Relaxed point defects in TiSn4O10 (P-1)

Each is one defect in a periodic cell, named by the atoms that it adds and removes. Nearby atoms may have rearranged, and its site needn't be the most stable one. Unless it was free, the lattice is the bulk crystal's, which may come from another functional.

One interstitial Cu atom (CuO80Sn32Ti8, atomic moments summing to 0.9 μB), loosely relaxed in r2SCAN:
121
Lattice="9.4578 -5.6792 0.0118 9.4711 5.6783 -0.0092 0.011 2.6029 13.1172" pbc="T T T"
Sn 4.751 -0.01 0.015
Sn 9.468 -0.012 0.001
Sn 14.225 0.016 0.006
Sn 7.013 2.76 0.011
Sn 11.887 2.815 0.006
O 17.29 1.075 0.714
O 7.953 1.107 0.772
O 3.31 1.186 0.788
O 12.753 1.154 0.793
Cu 9.751 -4.383 0.892
O 3.845 -1.661 0.869
O 8.59 -1.71 0.859
O 13.345 -1.654 0.857
O 8.477 3.843 0.999
O 10.887 -2.974 1.807
O 6.119 -2.931 1.83
O 6.077 2.694 1.827
O 10.888 2.735 1.813
O 5.651 -0.159 1.883
O 10.378 -0.158 1.861
O 15.096 -0.161 1.887
O 10.446 5.476 1.986
Ti 4.76 -1.745 2.623
Ti 9.453 -1.693 2.642
Ti 14.215 -1.722 2.643
Sn 7.119 1.113 2.645
Sn 11.837 1.105 2.629
Sn 16.542 1.097 2.633
Sn 2.478 1.083 2.659
Ti 9.543 3.984 2.657
O 8.577 -3.344 3.342
O 3.398 -0.561 3.447
O 8.086 -0.558 3.404
O 12.813 -0.556 3.398
O 8.57 2.339 3.406
O 3.847 2.376 3.407
O 13.308 2.352 3.374
O 8.1 5.147 3.401
O 5.67 -1.845 4.371
O 10.388 -1.844 4.366
O 5.673 3.846 4.369
O 10.405 3.834 4.409
O 1.522 1.028 4.474
O 6.208 1.005 4.466
O 10.948 1.002 4.461
O 15.679 1.007 4.47
Sn 9.473 -3.495 5.218
Sn 7.111 -0.669 5.226
Sn 11.851 -0.676 5.218
Sn 9.473 2.185 5.235
Sn 14.212 2.198 5.227
Sn 7.142 5.005 5.211
Sn 11.861 5.017 5.237
Sn 4.756 2.201 5.252
O 8.03 -2.308 6.037
O 8.559 0.527 6.04
O 13.295 0.533 6.033
O 8.59 6.201 6.023
O 12.763 -2.3 6.069
O 3.842 0.535 6.056
O 8.054 3.391 6.081
O 12.777 3.384 6.058
O 10.366 -3.604 7.09
O 6.187 -0.772 7.063
O 10.921 -0.768 7.058
O 5.677 2.077 7.087
O 10.393 2.076 7.086
O 15.124 2.085 7.073
O 6.198 4.91 7.053
O 10.919 4.906 7.077
Sn 7.123 -2.386 7.896
Sn 11.804 -2.404 7.9
Sn 4.759 0.414 7.896
Sn 9.471 0.41 7.884
Sn 14.211 0.415 7.869
Sn 7.112 3.29 7.911
Sn 11.846 3.273 7.889
Sn 9.474 6.09 7.887
O 17.431 1.572 8.627
O 8.571 -1.218 8.731
O 13.285 -1.235 8.736
O 3.298 1.613 8.651
O 8.024 1.621 8.674
O 12.757 1.609 8.666
O 13.281 4.463 8.747
O 8.538 4.475 8.816
O 10.886 -2.525 9.736
O 15.119 0.2 9.725
O 10.405 0.292 9.724
O 6.111 3.135 9.709
O 15.545 3.146 9.666
O 10.884 3.177 9.727
O 10.402 5.942 9.736
O 5.665 0.245 9.75
Sn 16.479 1.493 10.427
Ti 4.696 4.28 10.45
Ti 9.539 -1.264 10.544
Sn 2.417 1.492 10.472
Sn 7.123 1.512 10.498
Sn 11.867 1.513 10.497
Ti 9.558 4.331 10.506
Ti 14.208 4.345 10.487
O 8.464 -2.837 11.063
O 8.105 -0.089 11.319
O 12.862 -0.117 11.276
O 3.839 2.749 11.27
O 8.549 2.826 11.263
O 13.328 2.755 11.255
O 12.837 5.536 11.288
O 8.241 5.797 11.456
O 10.431 -1.302 12.185
O 5.637 4.246 12.22
O 15.097 4.285 12.236
O 6.22 1.446 12.338
O 10.99 1.465 12.345
O 10.395 4.269 12.277
O 10.996 7.079 12.312
O 15.731 1.459 12.359
Sn 9.133 7.666 12.7
Sn 7.084 -0.229 13.113
Sn 11.939 -0.203 13.1

One interstitial Cu atom (CuO160Sn64Ti16, charge +1), relaxed in r2SCAN:
241
Lattice="9.4778 11.3571 -0.0197 14.19 -5.6795 0.0124 0.0023 8.7547 -13.1382" pbc="T T T"
O 3.282 9.891 -12.376
O 8 9.911 -12.37
O 12.727 9.921 -12.357
O 3.86 12.714 -12.352
O 7.991 15.59 -12.373
O 12.73 15.597 -12.374
O 17.473 15.593 -12.371
O 12.733 4.245 -12.346
O 3.841 7.082 -12.276
O 8.578 7.084 -12.273
O 13.299 7.1 -12.26
O 17.451 9.919 -12.325
O 8.564 12.762 -12.287
O 13.296 12.775 -12.279
O 18.044 12.761 -12.278
O 8.562 18.433 -12.29
O 15.543 5.718 -11.384
O 6.131 5.813 -11.318
O 10.871 5.815 -11.311
O 0.906 8.578 -11.291
O 5.646 8.592 -11.277
O 10.378 8.598 -11.27
O 15.083 8.675 -11.253
O 6.155 11.473 -11.329
O 10.852 11.5 -11.332
O 20.316 11.48 -11.32
O 15.588 11.553 -11.339
O 5.647 14.254 -11.292
O 10.369 14.275 -11.281
O 15.098 14.293 -11.277
O 19.847 14.277 -11.293
O 10.861 17.169 -11.338
Cu 16.564 7.303 -10.974
Sn 7.099 4.175 -10.508
Sn 11.821 4.164 -10.514
Ti 4.742 6.999 -10.531
Ti 9.473 7.008 -10.526
Ti 14.056 7.011 -10.492
Sn 2.383 9.802 -10.536
Sn 7.126 9.82 -10.524
Sn 11.82 9.879 -10.519
Sn 21.304 9.858 -10.514
Sn 16.552 10.004 -10.467
Ti 4.888 12.656 -10.524
Ti 9.466 12.694 -10.541
Ti 14.182 12.725 -10.53
Ti 18.956 12.717 -10.533
Sn 11.834 15.537 -10.532
Ti 9.476 18.365 -10.548
O 3.829 5.43 -9.768
O 8.57 5.432 -9.767
O 18.02 5.427 -9.774
O 8.562 11.107 -9.778
O 13.299 11.116 -9.776
O 22.76 11.115 -9.768
O 8.072 13.877 -9.755
O 17.559 13.888 -9.751
O 12.812 2.533 -9.732
O 13.273 5.442 -9.742
O 3.353 8.186 -9.737
O 8.09 8.189 -9.732
O 12.787 8.21 -9.73
O 17.594 8.3 -9.684
O 18.043 11.158 -9.741
O 12.805 13.888 -9.744
O 0.908 6.93 -8.775
O 5.647 6.922 -8.774
O 10.383 6.928 -8.766
O 15.116 6.937 -8.767
O 5.675 12.583 -8.782
O 10.372 12.61 -8.782
O 15.116 12.603 -8.783
O 19.867 12.613 -8.777
O 6.21 4.093 -8.673
O 10.944 4.095 -8.676
O 15.674 4.092 -8.686
O 6.212 9.766 -8.695
O 10.944 9.779 -8.681
O 15.662 9.79 -8.663
O 20.403 9.763 -8.685
O 10.945 15.457 -8.695
Sn 14.192 -0.397 -7.888
Sn 11.853 2.421 -7.902
Sn 4.734 5.272 -7.904
Sn 9.469 5.273 -7.9
Sn 14.222 5.285 -7.883
Sn 18.911 5.252 -7.905
Sn 2.374 8.084 -7.918
Sn 7.11 8.083 -7.913
Sn 11.824 8.1 -7.891
Sn 16.569 8.118 -7.879
Sn 9.465 10.955 -7.912
Sn 14.183 10.97 -7.899
Sn 18.962 10.968 -7.892
Sn 7.137 13.778 -7.92
Sn 11.837 13.778 -7.922
Sn 16.589 13.767 -7.929
O 12.749 0.78 -7.065
O 3.825 3.603 -7.094
O 8.566 3.603 -7.091
O 13.306 3.615 -7.089
O 3.283 6.449 -7.085
O 8.02 6.45 -7.078
O 12.756 6.462 -7.078
O 17.484 6.461 -7.084
O 3.824 9.274 -7.099
O 8.565 9.281 -7.102
O 13.295 9.285 -7.098
O 18.036 9.301 -7.089
O 8.019 12.13 -7.093
O 12.737 12.137 -7.089
O 17.497 12.132 -7.09
O 8.577 14.969 -7.108
O 6.182 2.305 -6.062
O 10.922 2.312 -6.055
O 15.643 2.304 -6.056
O 19.822 5.147 -6.057
O 6.183 7.982 -6.067
O 10.913 7.986 -6.051
O 20.379 7.981 -6.076
O 10.372 10.832 -6.057
O 15.108 10.836 -6.054
O 10.917 13.667 -6.072
O 15.097 -0.524 -6.034
O 5.637 5.153 -6.047
O 10.378 5.156 -6.046
O 15.118 5.154 -6.037
O 15.649 7.99 -6.05
O 19.861 10.835 -6.046
Sn 14.19 -2.188 -5.218
Sn 7.094 0.671 -5.225
Sn 11.828 0.68 -5.21
Sn 16.551 0.666 -5.222
Sn 4.732 3.483 -5.238
Sn 9.471 3.488 -5.234
Sn 14.203 3.486 -5.229
Sn 7.09 6.345 -5.228
Sn 11.829 6.348 -5.222
Sn 21.272 6.338 -5.237
Sn 16.568 6.353 -5.221
Sn 4.734 9.156 -5.245
Sn 9.461 9.166 -5.239
Sn 14.198 9.171 -5.235
Sn 18.947 9.166 -5.239
Sn 11.82 12.03 -5.235
O 3.255 4.66 -4.464
O 7.993 4.664 -4.464
O 12.73 4.666 -4.46
O 17.46 4.665 -4.461
O 7.985 10.341 -4.478
O 12.722 10.345 -4.472
O 17.472 10.343 -4.478
O 12.722 -1.011 -4.449
O 3.836 1.815 -4.383
O 8.565 1.828 -4.371
O 13.295 1.835 -4.362
O 18.016 1.825 -4.366
O 8.557 7.509 -4.374
O 13.296 7.513 -4.373
O 18.035 7.513 -4.378
O 22.743 7.507 -4.391
O 6.131 0.542 -3.402
O 10.861 0.552 -3.391
O 15.579 0.553 -3.4
O 0.898 3.315 -3.367
O 5.652 3.312 -3.382
O 10.38 3.319 -3.373
O 15.11 3.321 -3.37
O 6.118 6.228 -3.407
O 10.857 6.231 -3.404
O 15.595 6.236 -3.405
O 20.317 6.224 -3.412
O 5.641 8.992 -3.387
O 10.371 9.001 -3.38
O 15.114 9.004 -3.38
O 19.854 8.998 -3.381
O 10.85 11.905 -3.422
Ti 9.447 13.081 -2.662
Sn 11.836 -1.097 -2.613
Sn 16.546 -1.09 -2.619
Ti 4.76 1.722 -2.64
Ti 9.475 1.74 -2.615
Ti 14.201 1.749 -2.611
Sn 7.101 4.584 -2.629
Sn 11.837 4.584 -2.625
Sn 16.566 4.585 -2.627
Ti 4.737 7.418 -2.628
Ti 9.47 7.419 -2.619
Ti 14.207 7.424 -2.617
Ti 18.942 7.417 -2.622
Sn 16.591 10.249 -2.644
Sn 7.097 10.25 -2.642
Sn 11.835 10.26 -2.636
O 3.825 0.163 -1.865
O 8.568 0.157 -1.866
O 13.303 0.157 -1.859
O 18.006 0.162 -1.859
O 3.353 2.932 -1.891
O 8.562 5.838 -1.873
O 13.301 5.841 -1.873
O 18.031 5.838 -1.878
O 22.741 5.829 -1.878
O 12.808 -2.738 -1.806
O 8.086 2.944 -1.837
O 12.818 2.945 -1.821
O 17.547 2.947 -1.826
O 8.077 8.618 -1.831
O 12.819 8.626 -1.832
O 17.562 8.616 -1.834
O 0.882 1.616 -0.9
O 5.633 1.661 -0.869
O 10.367 1.664 -0.863
O 15.112 1.659 -0.865
O 19.814 1.657 -0.859
O 10.366 7.342 -0.87
O 15.107 7.345 -0.871
O 19.838 7.335 -0.874
O 6.225 -1.175 -0.78
O 10.949 -1.17 -0.769
O 15.675 -1.205 -0.758
O 6.208 4.502 -0.784
O 10.94 4.511 -0.785
O 15.678 4.512 -0.782
O 20.401 4.504 -0.783
O 10.944 10.184 -0.794
Sn 2.385 2.723 -0.132
Sn 11.824 -2.852 0
Sn 4.755 -0.024 -0.013
Sn 9.475 -0.006 -0.002
Sn 14.206 0.006 -0.004
Sn 18.917 -0.003 -0.007
Sn 7.118 2.824 -0.031
Sn 11.837 2.84 -0.009
Sn 16.579 2.838 -0.015
Sn 9.467 5.675 -0.01
Sn 14.204 5.68 -0.01
Sn 18.93 5.671 -0.018
Sn 7.096 8.506 -0.018
Sn 11.84 8.514 -0.017
Sn 16.585 8.508 -0.018
Sn 9.454 11.327 -0.03

One interstitial Cu atom (CuO160Sn64Ti16, charge +2, atomic moments summing to 0.9 μB), loosely relaxed in r2SCAN:
241
Lattice="9.4778 11.3571 -0.0197 14.19 -5.6795 0.0124 0.0023 8.7547 -13.1382" pbc="T T T"
Sn 14.239 8.768 -13.129
O 3.288 9.888 -12.383
O 8.005 9.902 -12.372
O 7.997 15.588 -12.367
O 12.728 15.591 -12.372
O 17.472 15.584 -12.37
O 12.741 4.25 -12.34
O 3.838 7.079 -12.271
O 8.584 7.077 -12.269
O 13.271 7.11 -12.277
O 12.754 9.92 -12.336
O 17.444 9.911 -12.328
O 22.741 12.749 -12.279
O 8.556 12.758 -12.291
O 13.297 12.771 -12.279
O 18.037 12.752 -12.274
O 17.958 7.06 -12.192
O 15.551 5.713 -11.378
O 6.14 5.805 -11.32
O 10.889 5.821 -11.306
O 0.899 8.561 -11.305
O 5.648 8.59 -11.282
O 10.376 8.603 -11.266
O 6.18 11.466 -11.339
O 10.847 11.512 -11.347
O 15.566 11.511 -11.343
O 20.315 11.47 -11.319
O 5.668 14.256 -11.311
O 10.358 14.274 -11.277
O 15.102 14.281 -11.276
O 19.837 14.264 -11.297
O 10.857 17.163 -11.338
O 15.157 8.535 -11.228
Sn 2.392 9.725 -10.563
Ti 9.464 18.351 -10.556
Sn 11.804 4.146 -10.522
Sn 7.105 4.165 -10.508
Ti 4.763 6.971 -10.538
Ti 9.472 7.002 -10.524
Ti 13.92 7.024 -10.524
Cu 16.566 7.011 -10.537
Sn 7.145 9.789 -10.526
Sn 11.793 9.908 -10.516
Sn 21.321 9.871 -10.505
Sn 16.547 9.973 -10.48
Ti 5.023 12.67 -10.544
Ti 9.463 12.695 -10.544
Ti 14.179 12.724 -10.53
Ti 18.948 12.704 -10.53
Sn 11.832 15.532 -10.532
O 3.838 5.419 -9.774
O 8.579 5.426 -9.772
O 17.97 5.487 -9.807
O 8.56 11.098 -9.782
O 13.29 11.111 -9.766
O 22.765 11.114 -9.757
O 8.05 13.863 -9.759
O 12.813 2.534 -9.734
O 13.27 5.444 -9.739
O 3.374 8.171 -9.726
O 8.091 8.173 -9.72
O 12.761 8.222 -9.727
O 17.581 8.295 -9.678
O 18.036 11.141 -9.742
O 12.801 13.878 -9.747
O 17.559 13.878 -9.747
O 0.909 6.936 -8.781
O 5.652 6.915 -8.776
O 10.39 6.93 -8.764
O 15.182 6.943 -8.85
O 5.675 12.581 -8.779
O 10.363 12.611 -8.786
O 15.112 12.607 -8.784
O 19.872 12.615 -8.782
O 6.213 4.093 -8.674
O 10.943 4.097 -8.678
O 15.689 4.094 -8.708
O 6.187 9.769 -8.711
O 10.936 9.785 -8.674
O 15.656 9.797 -8.664
O 20.388 9.756 -8.692
O 10.946 15.458 -8.695
Sn 14.204 -0.386 -7.878
Sn 11.857 2.427 -7.9
Sn 4.734 5.269 -7.903
Sn 9.467 5.277 -7.898
Sn 14.246 5.289 -7.896
Sn 18.889 5.258 -7.91
Sn 2.373 8.081 -7.916
Sn 7.097 8.089 -7.906
Sn 11.805 8.114 -7.867
Sn 9.453 10.961 -7.907
Sn 14.179 10.981 -7.893
Sn 18.966 10.984 -7.892
Sn 7.143 13.797 -7.908
Sn 11.831 13.778 -7.921
Sn 16.587 13.77 -7.925
Sn 16.564 8.173 -7.822
O 12.757 0.788 -7.064
O 3.824 3.6 -7.093
O 8.565 3.607 -7.088
O 13.317 3.627 -7.1
O 3.284 6.448 -7.085
O 8.018 6.454 -7.078
O 12.786 6.481 -7.088
O 17.472 6.482 -7.091
O 3.814 9.284 -7.101
O 8.556 9.285 -7.101
O 13.295 9.288 -7.101
O 18.045 9.321 -7.073
O 8.01 12.139 -7.092
O 12.73 12.139 -7.083
O 17.496 12.137 -7.087
O 8.581 14.981 -7.106
O 6.176 2.302 -6.059
O 10.926 2.32 -6.055
O 15.643 2.303 -6.058
O 10.387 5.159 -6.052
O 15.135 5.157 -6.051
O 19.814 5.154 -6.065
O 6.174 7.982 -6.065
O 20.376 7.988 -6.074
O 10.364 10.831 -6.055
O 15.111 10.832 -6.052
O 10.91 13.667 -6.072
O 15.102 -0.524 -6.029
O 5.635 5.151 -6.047
O 10.909 7.984 -6.038
O 15.625 7.983 -6.037
O 19.872 10.843 -6.049
Sn 14.189 -2.188 -5.213
Sn 7.094 0.674 -5.22
Sn 11.833 0.688 -5.211
Sn 16.555 0.668 -5.218
Sn 4.729 3.483 -5.236
Sn 9.472 3.494 -5.232
Sn 14.208 3.491 -5.235
Sn 7.088 6.344 -5.228
Sn 11.839 6.345 -5.225
Sn 21.265 6.341 -5.232
Sn 16.573 6.354 -5.214
Sn 4.733 9.16 -5.244
Sn 9.452 9.168 -5.233
Sn 14.185 9.18 -5.225
Sn 18.964 9.186 -5.222
Sn 11.81 12.032 -5.23
O 3.254 4.658 -4.462
O 7.992 4.666 -4.46
O 12.739 4.668 -4.462
O 17.46 4.666 -4.461
O 7.974 10.341 -4.48
O 12.711 10.349 -4.47
O 17.474 10.349 -4.475
O 12.726 -1.005 -4.446
O 3.825 1.819 -4.371
O 8.571 1.827 -4.372
O 13.299 1.839 -4.363
O 18.013 1.828 -4.363
O 8.55 7.509 -4.372
O 13.292 7.517 -4.37
O 18.037 7.523 -4.383
O 22.74 7.507 -4.382
O 6.128 0.546 -3.397
O 15.576 0.548 -3.399
O 10.867 0.551 -3.39
O 0.899 3.311 -3.365
O 5.648 3.31 -3.38
O 10.388 3.317 -3.377
O 15.113 3.318 -3.374
O 6.109 6.228 -3.406
O 10.855 6.228 -3.408
O 15.592 6.235 -3.407
O 20.306 6.22 -3.412
O 5.637 8.989 -3.385
O 10.364 9.002 -3.376
O 15.112 9.007 -3.377
O 19.863 8.998 -3.372
O 10.846 11.904 -3.415
Ti 9.45 13.08 -2.658
Sn 11.848 -1.094 -2.608
Sn 16.543 -1.098 -2.62
Ti 4.757 1.721 -2.639
Ti 9.485 1.737 -2.625
Ti 14.2 1.743 -2.618
Ti 18.926 1.741 -2.611
Sn 7.088 4.59 -2.626
Sn 11.84 4.585 -2.626
Sn 16.562 4.581 -2.628
Ti 9.469 7.415 -2.62
Ti 14.208 7.424 -2.614
Ti 18.936 7.411 -2.629
Sn 7.093 10.246 -2.642
Sn 11.831 10.257 -2.632
Sn 16.593 10.251 -2.642
O 3.824 0.161 -1.867
O 8.568 0.161 -1.865
O 17.993 0.155 -1.857
O 3.37 2.951 -1.853
O 8.092 2.952 -1.854
O 8.551 5.837 -1.867
O 13.301 5.841 -1.874
O 18.023 5.836 -1.88
O 22.733 5.829 -1.879
O 12.809 -2.742 -1.802
O 13.308 0.157 -1.843
O 12.824 2.944 -1.826
O 17.548 2.948 -1.821
O 8.071 8.613 -1.832
O 12.82 8.626 -1.83
O 17.564 8.615 -1.838
O 0.884 1.617 -0.884
O 19.805 1.633 -0.852
O 5.638 1.651 -0.862
O 10.374 1.658 -0.862
O 15.118 1.658 -0.863
O 10.366 7.336 -0.874
O 15.107 7.343 -0.869
O 19.827 7.318 -0.875
O 6.232 -1.182 -0.778
O 10.947 -1.18 -0.77
O 15.675 -1.204 -0.756
O 6.172 4.475 -0.777
O 10.943 4.506 -0.785
O 15.677 4.511 -0.78
O 20.393 4.492 -0.785
O 10.941 10.178 -0.793
Sn 2.379 2.742 -0.109
Sn 7.143 2.805 -0.062
Sn 11.801 -2.876 -0.017
Sn 4.758 -0.037 -0.02
Sn 9.482 -0.014 -0.006
Sn 18.878 -0.027 -0.008
Sn 11.848 2.831 -0.019
Sn 16.575 2.837 -0.011
Sn 9.469 5.669 -0.014
Sn 14.203 5.676 -0.011
Sn 18.92 5.654 -0.023
Sn 7.086 8.491 -0.025
Sn 11.838 8.507 -0.017
Sn 16.594 8.499 -0.023
Sn 9.444 11.317 -0.041

One interstitial Cu atom (CuO80Sn32Ti8, charge +3), loosely relaxed in HSE06:
121
Lattice="9.4578 -5.6792 0.0118 9.4711 5.6783 -0.0092 0.011 2.6029 13.1172" pbc="T T T"
O 8.012 -4.509 0.809
O 3.288 1.133 0.771
O 8.05 1.146 0.803
O 12.712 1.155 0.816
O 3.849 -1.679 0.885
O 8.541 -1.652 0.865
O 8.541 4 0.855
O 13.161 -1.696 1.018
O 10.87 -2.984 1.799
O 6.164 -2.944 1.828
O 15.103 -0.188 1.833
O 6.173 2.724 1.776
O 10.831 2.76 1.779
O 10.352 5.504 1.839
O 10.454 -0.255 1.911
O 5.656 -0.159 1.859
Ti 4.78 -1.75 2.599
Cu 11.839 -1.75 2.607
Ti 14.516 -1.772 2.616
Ti 9.161 -1.724 2.598
Sn 2.408 0.941 2.582
Sn 7.106 1.093 2.615
Sn 16.572 1.092 2.616
Sn 11.807 1.243 2.65
Ti 9.435 3.933 2.598
O 3.763 2.438 3.316
O 8.568 -3.302 3.402
O 3.385 -0.589 3.431
O 8.046 -0.547 3.431
O 12.809 -0.521 3.422
O 8.557 2.348 3.365
O 13.333 2.363 3.376
O 8.051 5.117 3.38
O 10.523 -1.813 4.218
O 10.375 3.852 4.332
O 5.684 -1.823 4.361
O 1.505 1.013 4.412
O 6.17 1.028 4.425
O 15.663 1 4.428
O 5.679 3.829 4.35
O 10.93 1.037 4.456
Sn 9.532 -3.461 5.249
Sn 4.692 2.205 5.243
Sn 9.454 2.233 5.247
Sn 14.239 2.237 5.245
Sn 11.842 5.008 5.233
Sn 7.151 5.063 5.248
Sn 7.064 -0.622 5.289
Sn 11.821 -0.56 5.346
O 8.08 -2.251 6.042
O 3.817 0.545 6.047
O 8.551 0.556 6.036
O 13.319 0.568 6.044
O 8.6 6.252 6.023
O 12.736 -2.251 6.052
O 8.024 3.411 6.051
O 12.769 3.388 6.051
O 10.415 -3.603 7.083
O 6.17 -0.784 7.099
O 10.874 -0.784 7.1
O 5.646 2.078 7.067
O 10.397 2.061 7.069
O 15.157 2.071 7.069
O 6.186 4.914 7.051
O 10.907 4.895 7.056
Sn 7.122 -2.413 7.907
Sn 11.84 -2.403 7.933
Sn 4.736 0.422 7.911
Sn 9.454 0.437 7.912
Sn 14.226 0.432 7.91
Sn 7.091 3.283 7.896
Sn 11.837 3.277 7.897
Sn 9.488 6.099 7.893
O 3.282 1.608 8.683
O 7.992 1.607 8.668
O 12.743 1.6 8.663
O 17.484 1.603 8.681
O 8.569 4.438 8.749
O 8.557 -1.23 8.769
O 13.309 -1.236 8.759
O 13.292 4.446 8.761
O 10.849 -2.535 9.736
O 15.133 0.224 9.749
O 6.135 3.138 9.721
O 10.853 3.137 9.706
O 15.585 3.145 9.71
O 10.407 5.904 9.738
O 5.657 0.232 9.763
O 10.376 0.233 9.762
Ti 9.458 -1.355 10.487
Sn 2.381 1.499 10.505
Sn 7.132 1.494 10.506
Sn 11.838 1.501 10.485
Sn 16.552 1.51 10.506
Ti 4.786 4.311 10.473
Ti 9.497 4.332 10.469
Ti 14.216 4.344 10.482
O 8.097 -0.145 11.313
O 12.868 -0.116 11.278
O 3.836 2.78 11.26
O 8.582 2.762 11.267
O 13.274 2.762 11.262
O 18.005 2.768 11.263
O 8.118 5.562 11.264
O 12.849 5.557 11.3
O 10.4 4.242 12.248
O 10.358 -1.462 12.267
O 6.227 1.391 12.338
O 5.67 4.229 12.259
O 15.087 4.212 12.263
O 10.957 7.093 12.332
O 10.973 1.374 12.353
O 15.628 1.372 12.358
Sn 11.871 -0.362 12.988
Sn 7.174 5.381 13.034
Sn 7.08 -0.305 13.076
Sn 4.772 2.559 13.09
Sn 9.534 2.589 13.092
Sn 14.15 2.57 13.096
Sn 11.864 5.426 13.085
Sn 9.46 8.234 13.081

One interstitial Cu atom (CuO80Sn32Ti8, charge +2, atomic moments summing to 1 μB), loosely relaxed in HSE06:
121
Lattice="9.4578 -5.6792 0.0118 9.4711 5.6783 -0.0092 0.011 2.6029 13.1172" pbc="T T T"
O 8.013 -4.507 0.805
O 3.29 1.129 0.765
O 8.035 1.153 0.796
O 12.722 1.157 0.809
O 3.851 -1.678 0.881
O 8.531 -1.651 0.867
O 8.55 4.002 0.852
O 13.222 -1.691 0.958
O 10.828 -3.043 1.76
O 6.152 -2.949 1.826
O 15.122 -0.186 1.831
O 6.175 2.732 1.786
O 10.842 2.747 1.79
O 10.363 5.48 1.837
O 5.657 -0.159 1.858
O 10.421 -0.23 1.9
Ti 14.487 -1.758 2.615
Ti 4.767 -1.745 2.604
Ti 9.19 -1.738 2.599
Cu 11.838 -1.748 2.604
Sn 2.391 0.976 2.579
Sn 7.107 1.093 2.615
Sn 16.572 1.092 2.616
Ti 9.448 3.927 2.596
Sn 11.825 1.208 2.652
O 3.794 2.414 3.326
O 8.55 -3.305 3.406
O 3.376 -0.575 3.419
O 8.044 -0.555 3.422
O 8.557 2.348 3.368
O 13.322 2.387 3.38
O 8.065 5.122 3.383
O 12.849 -0.463 3.46
O 10.464 -1.816 4.278
O 5.69 3.828 4.349
O 10.375 3.852 4.338
O 5.677 -1.826 4.366
O 1.496 1.013 4.417
O 6.184 1.021 4.431
O 15.663 1 4.432
O 10.929 1.042 4.462
Sn 4.699 2.198 5.229
Sn 9.458 2.226 5.245
Sn 14.23 2.226 5.244
Sn 11.843 5.012 5.223
Sn 7.151 5.056 5.243
Sn 9.528 -3.448 5.251
Sn 7.074 -0.633 5.279
Sn 11.834 -0.578 5.314
O 3.819 0.542 6.045
O 8.55 0.554 6.039
O 8.594 6.254 6.024
O 8.063 -2.26 6.054
O 12.748 -2.259 6.054
O 13.307 0.575 6.065
O 8.03 3.409 6.055
O 12.768 3.391 6.052
O 10.411 -3.605 7.088
O 6.171 -0.78 7.094
O 10.891 -0.777 7.094
O 5.648 2.076 7.064
O 10.392 2.066 7.075
O 15.15 2.073 7.073
O 6.189 4.915 7.054
O 10.91 4.897 7.054
Sn 7.114 -2.41 7.91
Sn 11.841 -2.401 7.924
Sn 4.737 0.421 7.905
Sn 9.46 0.428 7.906
Sn 14.222 0.43 7.912
Sn 7.09 3.28 7.898
Sn 11.836 3.277 7.898
Sn 9.487 6.096 7.889
O 3.282 1.607 8.68
O 7.996 1.605 8.668
O 12.741 1.602 8.671
O 17.482 1.602 8.678
O 8.569 4.438 8.749
O 8.558 -1.232 8.765
O 13.309 -1.238 8.76
O 13.293 4.446 8.759
O 10.85 -2.537 9.728
O 6.134 3.139 9.721
O 10.853 3.138 9.709
O 15.586 3.145 9.713
O 10.405 5.904 9.737
O 5.656 0.232 9.76
O 10.375 0.233 9.759
O 15.13 0.227 9.751
Ti 9.465 -1.355 10.491
Sn 2.381 1.498 10.502
Sn 7.13 1.495 10.504
Sn 11.835 1.499 10.492
Sn 16.56 1.507 10.503
Ti 4.774 4.317 10.481
Ti 9.493 4.331 10.478
Ti 14.215 4.342 10.489
O 8.093 -0.145 11.311
O 12.851 -0.127 11.28
O 3.84 2.773 11.255
O 8.581 2.761 11.269
O 13.277 2.761 11.256
O 18.012 2.764 11.26
O 8.116 5.557 11.267
O 12.846 5.555 11.3
O 10.37 -1.466 12.243
O 10.398 4.246 12.248
O 6.221 1.394 12.334
O 10.962 1.382 12.35
O 15.646 1.383 12.347
O 5.669 4.234 12.254
O 15.091 4.213 12.26
O 10.957 7.091 12.329
Sn 11.862 -0.342 13.02
Sn 7.164 5.395 13.045
Sn 7.081 -0.297 13.083
Sn 4.769 2.567 13.094
Sn 9.528 2.596 13.108
Sn 14.154 2.557 13.095
Sn 11.864 5.426 13.095
Sn 9.469 8.244 13.085
